Relaxed structures: Fm-3m Al(100) on Cmcm ZrSi(010)

9 cells of Al(100) on 5 of ZrSi(010), with [01-1] along [10-2]; the film is strained by −0.3% and −0.6% in the plane and +0.6% along its normal. The learned potential PET-MAD placed the film on the substrate, for up to three pairs of terminations. DFT then relaxed up to 6 Å on each side of the interface, with the rest of the substrate held and the rest of the film rigid, and the same atoms of each slab alone.

The interface (Al54Si30Zr30), relaxed in r2SCAN+rVV10:
114
Lattice="-7.5011 3.7628 0 -3.7506 -7.5257 0 0 0 38.4" pbc="T T F"
Si -10.316 -3.765 6.583
Si -6.565 -3.765 6.583
Si -2.815 -3.765 6.583
Si -6.565 -0.002 6.583
Si -2.815 -0.002 6.583
Zr -4.69 -5.646 7.095
Zr -8.441 -1.883 7.095
Zr -4.69 -1.883 7.095
Zr -0.939 -1.883 7.095
Zr -4.69 1.879 7.095
Zr -10.314 -3.763 9.281
Zr -6.564 -3.763 9.281
Zr -2.813 -3.763 9.281
Zr -6.564 -0.001 9.281
Zr -2.813 -0.001 9.281
Si -4.689 -5.643 9.882
Si -8.44 -1.88 9.882
Si -4.689 -1.88 9.882
Si -0.938 -1.88 9.882
Si -4.689 1.882 9.882
Si -6.564 -5.644 11.443
Si -2.813 -5.644 11.443
Si -6.564 -1.881 11.443
Si -2.813 -1.881 11.443
Si -6.564 1.881 11.443
Zr -8.439 -3.763 12.115
Zr -4.688 -3.763 12.115
Zr -8.439 0 12.115
Zr -4.688 0 12.115
Zr -0.938 0 12.115
Zr -6.564 -5.644 14.193
Zr -2.813 -5.644 14.193
Zr -6.564 -1.881 14.193
Zr -2.813 -1.881 14.193
Zr -6.564 1.881 14.193
Si -8.439 -3.763 14.865
Si -4.688 -3.763 14.865
Si -8.439 0 14.865
Si -4.688 0 14.865
Si -0.938 0 14.865
Si -10.309 -3.763 16.441
Si -6.567 -3.762 16.441
Si -2.811 -3.762 16.407
Si -6.563 0 16.419
Si -2.813 -0.001 16.406
Zr -4.687 -5.644 17.037
Zr -4.687 -1.878 17.032
Zr -8.438 1.879 17.033
Zr -8.438 -1.88 17.077
Zr -4.686 1.88 17.075
Zr -2.841 -3.783 19.135
Zr -2.779 0.022 19.135
Zr -10.312 -3.797 19.233
Zr -6.561 -3.727 19.231
Zr -6.559 0 19.164
Si -4.684 -5.643 19.726
Si -4.656 -1.822 19.743
Si -8.464 1.821 19.745
Si -8.483 -1.863 19.847
Si -4.639 1.866 19.841
Al -4.445 -3.374 21.628
Al -1.196 -0.405 21.639
Al -3.087 -5.847 21.679
Al -6.294 -5.456 21.661
Al -8.432 -3.76 21.695
Al -6.672 -1.478 21.677
Al -4.09 -0.192 21.661
Al -9.056 0.199 21.677
Al -6.458 1.498 21.664
Al -2.8 -1.866 23.628
Al -6.478 -3.252 23.694
Al -8.906 -1.85 23.716
Al -4.19 1.859 23.718
Al -6.616 3.257 23.697
Al -3.969 -4.446 23.89
Al -5.348 -0.654 23.875
Al -7.749 0.665 23.87
Al -1.607 0.718 23.887
Al -8.42 -3.755 25.722
Al -4.654 -2.507 25.75
Al -0.936 -1.236 25.747
Al -3.392 -6.28 25.78
Al -5.945 -4.989 25.781
Al -2.161 -3.743 25.76
Al -7.173 -1.272 25.785
Al -3.425 0.001 25.757
Al -5.919 1.287 25.785
Al -4.044 -4.381 27.737
Al -6.544 -3.126 27.737
Al -9.045 -1.872 27.737
Al -2.794 -1.872 27.737
Al -5.294 -0.618 27.737
Al -7.795 0.636 27.737
Al -1.544 0.636 27.737
Al -4.044 1.891 27.737
Al -6.544 3.145 27.737
Al -3.42 -6.262 29.758
Al -5.92 -5.008 29.758
Al -8.42 -3.753 29.758
Al -2.169 -3.753 29.758
Al -4.67 -2.499 29.758
Al -7.17 -1.245 29.758
Al -0.919 -1.245 29.758
Al -3.42 0.01 29.758
Al -5.92 1.264 29.758
Al -4.043 -4.382 31.795
Al -6.544 -3.128 31.795
Al -9.044 -1.874 31.795
Al -2.793 -1.874 31.795
Al -5.294 -0.619 31.795
Al -7.794 0.635 31.795
Al -1.543 0.635 31.795
Al -4.043 1.889 31.795
Al -6.544 3.144 31.795

The strained slab of Fm-3m Al(100) alone (Al54), relaxed in r2SCAN+rVV10:
54
Lattice="-7.5011 3.7628 0 -3.7506 -7.5257 0 0 0 24" pbc="T T F"
Al -3.41 -6.262 7.121
Al -5.91 -5.008 7.121
Al -8.41 -3.753 7.121
Al -2.159 -3.753 7.121
Al -4.66 -2.499 7.121
Al -7.16 -1.245 7.121
Al -0.909 -1.245 7.121
Al -3.41 0.01 7.121
Al -5.91 1.264 7.121
Al -4.035 -4.38 9.074
Al -6.535 -3.126 9.074
Al -9.035 -1.872 9.074
Al -2.784 -1.872 9.074
Al -5.285 -0.617 9.074
Al -7.785 0.637 9.074
Al -1.534 0.637 9.074
Al -4.035 1.891 9.074
Al -6.535 3.145 9.074
Al -3.41 -6.262 10.986
Al -5.91 -5.008 10.986
Al -8.41 -3.753 10.986
Al -2.16 -3.753 10.986
Al -4.66 -2.499 10.986
Al -7.16 -1.245 10.986
Al -0.909 -1.245 10.986
Al -3.41 0.01 10.986
Al -5.91 1.264 10.986
Al -4.035 -4.38 13.013
Al -6.535 -3.126 13.013
Al -9.036 -1.872 13.013
Al -2.785 -1.872 13.013
Al -5.285 -0.618 13.013
Al -7.786 0.637 13.013
Al -1.535 0.637 13.013
Al -4.035 1.891 13.013
Al -6.535 3.145 13.013
Al -3.411 -6.261 15.034
Al -5.911 -5.007 15.034
Al -8.411 -3.753 15.034
Al -2.16 -3.753 15.034
Al -4.661 -2.499 15.034
Al -7.161 -1.244 15.034
Al -0.91 -1.244 15.034
Al -3.411 0.01 15.034
Al -5.911 1.264 15.034
Al -4.035 -4.382 17.071
Al -6.535 -3.127 17.071
Al -9.035 -1.873 17.071
Al -2.784 -1.873 17.071
Al -5.285 -0.619 17.071
Al -7.785 0.635 17.071
Al -1.534 0.635 17.071
Al -4.035 1.89 17.071
Al -6.535 3.144 17.071
